Relaxed point defects in Zr4AlC3 (P63/mmc)

Each is one defect in a periodic cell, named by the atoms that it adds and removes. Nearby atoms may have rearranged, and its site needn't be the most stable one. Unless it was free, the lattice is the bulk crystal's, which may come from another functional.

P in place of one C atom (Al14C41PZr56), relaxed in r2SCAN:
112
Lattice="-8.3513 -2.893 0 6.681 -5.7859 0 0 0 25.3003" pbc="T T T"
C -1.67 -8.677 0.004
C -3.339 -5.787 0.004
C -0.001 -5.787 0.004
C 3.342 -5.786 0.007
C -5.012 -2.892 0.007
C -1.671 -2.895 0.007
C 1.67 -2.893 0.009
Zr -1.67 -6.75 1.315
Zr 1.669 -6.75 1.318
Zr -6.68 -3.857 1.317
Zr -3.34 -3.858 1.318
Zr -0.001 -3.857 1.317
Zr 3.341 -3.858 1.317
Zr -1.67 -0.964 1.318
C 0 -7.715 2.784
C -5.011 -4.822 2.786
C -1.67 -4.821 2.784
C 1.67 -4.822 2.786
C 5.01 -4.822 2.784
C -3.341 -1.929 2.788
C 0 -1.929 2.786
Zr -3.34 -5.786 3.949
Zr -0.001 -5.786 3.949
Zr 6.681 -5.785 3.949
Zr 3.34 -5.786 3.952
Zr -5.011 -2.893 3.952
Zr -1.67 -2.893 3.952
Zr 1.67 -2.893 3.952
Al -1.67 -6.75 6.318
Al 1.66 -6.747 6.318
Al -6.687 -3.851 6.317
Al -3.338 -3.867 6.318
Al -0.002 -3.865 6.317
Al 3.348 -3.855 6.317
Al -1.663 -0.957 6.318
Zr -1.669 -8.676 8.686
Zr -3.339 -5.788 8.686
Zr -0.003 -5.786 8.686
Zr 3.341 -5.786 8.682
Zr -5.011 -2.893 8.682
Zr -1.67 -2.894 8.682
Zr 1.67 -2.893 8.68
C -5.012 -4.821 9.848
C 1.672 -4.821 9.848
C -3.341 -1.929 9.846
C 0 -1.93 9.848
C -0.001 -7.715 9.85
C -1.669 -4.823 9.85
C 5.011 -4.82 9.85
Zr -1.67 -6.75 11.328
Zr 1.67 -6.746 11.315
Zr -6.682 -3.861 11.316
Zr -3.344 -3.86 11.315
Zr 0.004 -3.856 11.316
Zr 3.338 -3.854 11.316
Zr -1.667 -0.966 11.315
C -3.346 -5.784 12.628
C 0.005 -5.782 12.628
C 3.332 -5.79 12.623
C -5.003 -2.898 12.623
C -1.669 -2.883 12.623
C 1.67 -2.893 12.631
C 0.001 -0.006 12.628
Zr 0.054 -7.746 13.921
Zr 4.956 -4.853 13.921
Zr -1.67 -4.759 13.921
Zr -5.015 -4.825 13.952
Zr 1.669 -4.817 13.952
Zr -3.341 -1.929 13.951
Zr 0.005 -1.93 13.952
C 1.686 -6.735 15.426
C -6.68 -3.867 15.419
C -3.362 -3.851 15.426
C 0.007 -3.851 15.419
C 3.332 -3.854 15.419
C -1.665 -0.986 15.426
P -1.67 -6.75 15.509
Zr 3.366 -5.791 16.583
Zr -5.019 -2.869 16.583
Zr -1.687 -2.912 16.583
Zr 1.67 -2.893 16.578
Zr -3.499 -5.703 16.73
Zr 0.151 -5.69 16.73
Zr 0.007 -0.179 16.73
Al 0.131 -7.749 18.997
Al 4.915 -4.918 18.997
Al -5.179 -4.721 19.002
Al -1.706 -4.691 18.997
Al 1.841 -4.726 19.002
Al -0.003 -2.125 19.002
Al -3.341 -1.929 18.972
Zr -3.352 -5.787 21.333
Zr 0.005 -5.776 21.333
Zr 0.006 -0.009 21.333
Zr 3.338 -5.792 21.384
Zr -5.004 -2.892 21.384
Zr -1.674 -2.887 21.384
Zr 1.67 -2.893 21.39
C -1.67 -6.75 22.489
C 1.661 -6.746 22.53
C -6.684 -3.853 22.533
C -3.339 -3.867 22.53
C -0.002 -3.862 22.533
C 3.346 -3.857 22.533
C -1.662 -0.958 22.53
Zr -0.003 -7.712 23.989
Zr -5.008 -4.824 24
Zr -1.671 -4.826 23.989
Zr 1.667 -4.823 24
Zr 5.015 -4.82 23.989
Zr -3.341 -1.929 24.007
Zr 0 -1.925 24
